Relaxed structures from a DFT study of gaseous BCl(NH3); name: amminechloroboron

They can include metastable forms and fragments. An ion may have rearranged or come apart. Learned potentials proposed many of the starting structures.

The neutral form of BCl(NH3) (1 B, 1 Cl, 3 H and 1 N atoms, singlet), relaxed in ωB97X-D3(BJ):
6
pbc="F F F"
B 0.045 0.173 1.275
Cl -1.015 -1.295 1.395
N 0.185 0.269 -0.412
H -0.603 -0.106 -0.945
H 1.019 -0.275 -0.642
H 0.368 1.234 -0.67

The cation of BCl(NH3) (1 B, 1 Cl, 3 H and 1 N atoms, charge +1, doublet), relaxed in ωB97X-D3(BJ):
6
pbc="F F F"
B 0.007 -0.13 1.096
Cl -1.181 -1.219 1.536
N 0.234 0.262 -0.394
H -0.493 -0.089 -1.029
H 1.139 -0.106 -0.714
H 0.294 1.282 -0.496

The anion of BCl(NH3) (1 B, 1 Cl, 3 H and 1 N atoms, charge -1, doublet), relaxed in ωB97X-D3(BJ):
6
pbc="F F F"
B 0.435 1.151 1.462
Cl -0.229 -2.408 -0.7
N 0.028 0.469 0.077
H -0.918 0.703 -0.224
H 0.018 -0.608 0.07
H 0.667 0.694 -0.684
